Relaxed surfaces of ZrOS (Pnma)

Miller indices refer to the conventional cell with roughly a = 6.3 Å, b = 3.5 Å, c = 7.7 Å. A slab's termination, or an adsorbate's site, needn't be the most stable one. Unless it was free, the lattice is the bulk crystal's, which may come from another functional.

A (001) slab (16 O, 16 S and 16 Zr atoms), relaxed in r2SCAN:
48
Lattice="6.2469 0 0 0 7.0131 0 0 0 29.9412" pbc="T T F"
S 4.599 2.625 6.585
S 3.249 6.131 7.134
Zr 5.021 0.976 8.331
Zr 5.021 4.273 8.331
O 5.866 6.131 8.262
O 0.864 1.156 8.64
O 0.864 4.093 8.64
Zr 1.593 6.131 8.855
O 5.248 2.625 9.581
Zr 1.12 2.625 10.063
S 3.211 0.762 10.221
S 3.211 4.487 10.221
S 6.187 0.802 11.616
S 6.187 4.447 11.616
Zr 4.255 2.625 12.11
Zr 4.174 6.131 12.302
O 2.05 2.625 12.375
O 2.114 6.131 12.646
O 3.72 0.936 13.213
O 3.72 4.313 13.213
Zr 1.676 0.888 13.613
Zr 1.676 4.361 13.613
S 5.864 2.625 14.342
S 5.846 6.131 14.364
S 2.723 6.131 15.546
S 2.74 2.625 15.568
Zr 4.799 0.888 16.297
Zr 4.799 4.361 16.297
O 0.597 0.936 16.697
O 0.597 4.313 16.697
O 5.237 6.131 17.264
O 5.173 2.625 17.535
Zr 1.051 6.131 17.608
Zr 1.132 2.625 17.8
S 3.064 0.802 18.293
S 3.064 4.447 18.293
S 0.088 0.762 19.689
S 0.088 4.487 19.689
Zr 4.243 2.625 19.847
O 2.124 2.625 20.329
Zr 4.717 6.131 21.055
O 3.987 1.156 21.27
O 3.987 4.093 21.27
Zr 1.898 0.976 21.579
Zr 1.898 4.273 21.579
O 2.743 6.131 21.648
S 0.126 6.131 22.776
S 1.476 2.625 23.325
